Relaxed structures: P63/mmc Mg(0001) on Pn-3m SiC2N4(111)

9 cells of Mg(0001) on 1 of SiC2N4(111), with [1-210] along [10-1]; the film is strained by −0.4% and −0.4% in the plane and +0.3% along its normal. The learned potential PET-MAD placed the film on the substrate, for up to three pairs of terminations. DFT then relaxed up to 6 Å on each side of the interface, with the rest of the substrate held and the rest of the film rigid, and the same atoms of each slab alone.

The interface (20 C, 45 Mg, 40 N and 10 Si atoms), relaxed in r2SCAN+rVV10:
115
Lattice="9.3895 0 0 -4.6948 8.1316 0 0 0 43.2" pbc="T T F"
N 8.855 0.623 7.035
C 9.133 0.301 8.155
N -1.082 3.932 8.22
N 6.016 3.112 8.346
C 7.15 3.517 8.312
N 1.472 5.182 8.411
Si -0.161 5.287 8.438
N -0.875 6.764 8.438
C 2.371 4.34 8.512
N 3.306 3.602 8.561
C -0.584 7.964 8.556
N 4.302 0.99 8.658
Si 4.575 2.593 9.122
N -4.641 8.079 9.322
N 4.727 2.706 10.76
Si -4.692 8.13 10.946
N 0.006 1.569 11.617
N -3.329 7.33 11.586
N 3.333 7.343 11.592
C 0 2.711 11.977
C 4.695 2.711 11.977
C -2.347 6.776 11.977
C 2.347 6.776 11.977
N 0 3.844 12.377
N -1.366 6.21 12.377
N 1.366 6.21 12.377
Si 0 5.421 12.935
N 4.695 2.711 13.179
N 0 5.421 14.608
Si 4.695 2.711 14.852
N 3.329 1.922 15.409
N 6.061 1.922 15.409
N 4.695 4.288 15.409
C 2.347 1.355 15.81
C 7.042 1.355 15.81
C 0 5.421 15.81
C 4.695 5.421 15.81
N 1.366 0.789 16.211
N 8.024 0.789 16.211
N 4.695 6.554 16.211
Si 0 0 16.768
N 0 5.421 17.012
N 0 0 18.441
Si 0 5.421 18.685
N -1.366 4.632 19.243
N 1.366 4.632 19.243
N 0 6.998 19.243
C 0 0 19.643
C 4.695 0 19.643
C -2.347 4.066 19.643
C 2.347 4.066 19.643
N 4.694 1.139 20.022
N 3.323 3.504 20.061
N 6.066 3.504 20.062
Si 4.695 2.709 20.577
N 4.695 8.101 20.855
N 0.015 2.542 21.929
C 0.013 3.73 22.187
Si 0.006 0.901 22.265
N 4.695 2.68 22.268
N 0.014 4.923 22.326
N -1.35 7.259 22.642
N 1.353 7.282 22.635
C -2.322 7.912 22.86
C 2.33 7.929 22.852
N 1.395 0.471 23.198
N 8.004 0.482 23.2
Si 0.012 6.345 23.312
C 4.693 2.585 23.456
N 4.691 2.508 24.688
Mg 1.518 0.699 25.581
Mg 7.876 0.715 25.591
Mg -0.009 3.401 25.839
Mg 3.088 3.478 25.825
Mg 6.295 3.48 25.816
Mg -1.56 6.141 25.801
Mg 1.536 6.128 25.785
Mg 4.669 0.73 25.88
Mg 4.69 6.17 25.903
Mg -1.61 7.97 28.334
Mg 1.581 7.976 28.327
Mg 1.571 2.538 28.384
Mg 7.794 2.522 28.386
Mg -0.01 5.246 28.377
Mg 3.116 5.248 28.436
Mg 6.236 5.257 28.409
Mg 4.683 7.992 28.351
Mg 4.681 2.574 28.462
Mg 1.558 0.738 30.967
Mg 4.688 0.738 30.967
Mg 7.818 0.738 30.967
Mg -0.007 3.449 30.967
Mg 3.123 3.449 30.967
Mg 6.253 3.449 30.967
Mg -1.572 6.159 30.967
Mg 1.558 6.159 30.967
Mg 4.688 6.159 30.967
Mg 1.56 2.546 33.569
Mg 4.689 2.546 33.569
Mg 7.819 2.546 33.569
Mg -0.005 5.256 33.569
Mg 3.125 5.256 33.569
Mg 6.255 5.256 33.569
Mg -1.57 7.967 33.569
Mg 1.56 7.967 33.569
Mg 4.689 7.967 33.569
Mg 1.558 0.739 36.191
Mg 4.688 0.739 36.191
Mg 7.818 0.739 36.191
Mg -0.007 3.449 36.191
Mg 3.123 3.449 36.191
Mg 6.253 3.449 36.191
Mg -1.572 6.16 36.191
Mg 1.558 6.16 36.191
Mg 4.688 6.16 36.191

The slab of Pn-3m SiC2N4(111) alone (20 C, 40 N and 10 Si atoms), relaxed in r2SCAN+rVV10:
70
Lattice="9.3895 0 0 -4.6948 8.1316 0 0 0 30.24" pbc="T T F"
N 8.855 0.623 6.756
C 9.133 0.301 7.876
N -1.082 3.932 7.941
C 7.15 3.517 8.033
N 6.016 3.112 8.067
N 1.472 5.182 8.132
C 2.371 4.34 8.233
Si -0.161 5.287 8.159
N -0.875 6.764 8.159
N 3.306 3.602 8.282
C -0.584 7.964 8.277
N 4.302 0.99 8.379
Si 4.575 2.593 8.843
N -4.641 8.079 9.043
N 4.727 2.706 10.481
Si -4.692 8.13 10.667
N 0.006 1.569 11.338
N -3.329 7.33 11.308
N 3.333 7.343 11.314
C 0 2.711 11.698
C 4.695 2.711 11.698
C -2.347 6.776 11.698
C 2.347 6.776 11.698
N 0 3.844 12.099
N -1.366 6.21 12.099
N 1.366 6.21 12.099
Si 0 5.421 12.656
N 4.695 2.711 12.9
N 0 5.421 14.329
Si 4.695 2.711 14.573
N 3.329 1.922 15.13
N 6.061 1.922 15.13
N 4.695 4.288 15.13
C 2.347 1.355 15.531
C 7.042 1.355 15.531
C 0 5.421 15.531
C 4.695 5.421 15.531
N 1.366 0.789 15.932
N 8.024 0.789 15.932
N 4.695 6.554 15.932
Si 0 0 16.489
N 0 5.421 16.733
N 0 0 18.162
Si 0 5.421 18.406
N -1.366 4.632 18.964
N 1.366 4.632 18.964
N 0 6.998 18.964
C 0 0 19.364
C 4.695 0 19.364
C -2.347 4.066 19.364
C 2.347 4.066 19.364
N 6.052 3.441 19.615
N 3.323 3.455 19.698
N 4.676 1.095 19.861
Si 4.709 2.725 20.38
N 4.698 8.064 20.569
N 4.794 2.898 22.031
Si -0.036 0.321 22.172
C -0.433 3.165 22.34
N -0.601 4.375 22.347
N -0.338 1.987 22.351
C 5.067 4.099 22.422
Si -0.059 5.88 22.575
N 5.329 5.196 22.784
N 1.543 6.12 22.751
C 2.461 6.925 22.837
N -1.08 7.121 22.768
C -2.207 7.59 22.816
N 1.461 0.05 22.917
N 3.368 7.683 22.961

The strained slab of P63/mmc Mg(0001) alone (45 Mg atoms), relaxed in r2SCAN+rVV10:
45
Lattice="9.3895 0 0 -4.6948 8.1316 0 0 0 24" pbc="T T F"
Mg 1.551 0.766 6.778
Mg 4.683 0.767 6.783
Mg 7.812 0.765 6.783
Mg -0.01 3.478 6.781
Mg 3.119 3.477 6.784
Mg 6.249 3.476 6.779
Mg -1.577 6.188 6.785
Mg 1.554 6.188 6.78
Mg 4.682 6.188 6.783
Mg 1.559 2.576 9.402
Mg 4.69 2.577 9.405
Mg 7.818 2.578 9.404
Mg -0.007 5.288 9.405
Mg 3.122 5.288 9.404
Mg 6.252 5.288 9.402
Mg -1.571 8 9.403
Mg 1.56 7.997 9.403
Mg 4.689 7.998 9.403
Mg 1.554 0.768 11.998
Mg 4.684 0.768 11.998
Mg 7.814 0.768 11.998
Mg -0.011 3.479 11.998
Mg 3.119 3.479 11.998
Mg 6.249 3.479 11.998
Mg -1.575 6.189 11.998
Mg 1.554 6.189 11.998
Mg 4.684 6.189 11.998
Mg 1.556 2.576 14.6
Mg 4.686 2.576 14.6
Mg 7.816 2.576 14.6
Mg -0.009 5.286 14.6
Mg 3.121 5.286 14.6
Mg 6.251 5.286 14.6
Mg -1.574 7.997 14.6
Mg 1.556 7.997 14.6
Mg 4.686 7.997 14.6
Mg 1.554 0.768 17.222
Mg 4.684 0.768 17.222
Mg 7.814 0.768 17.222
Mg -0.011 3.479 17.222
Mg 3.119 3.479 17.222
Mg 6.249 3.479 17.222
Mg -1.576 6.189 17.222
Mg 1.554 6.189 17.222
Mg 4.684 6.189 17.222
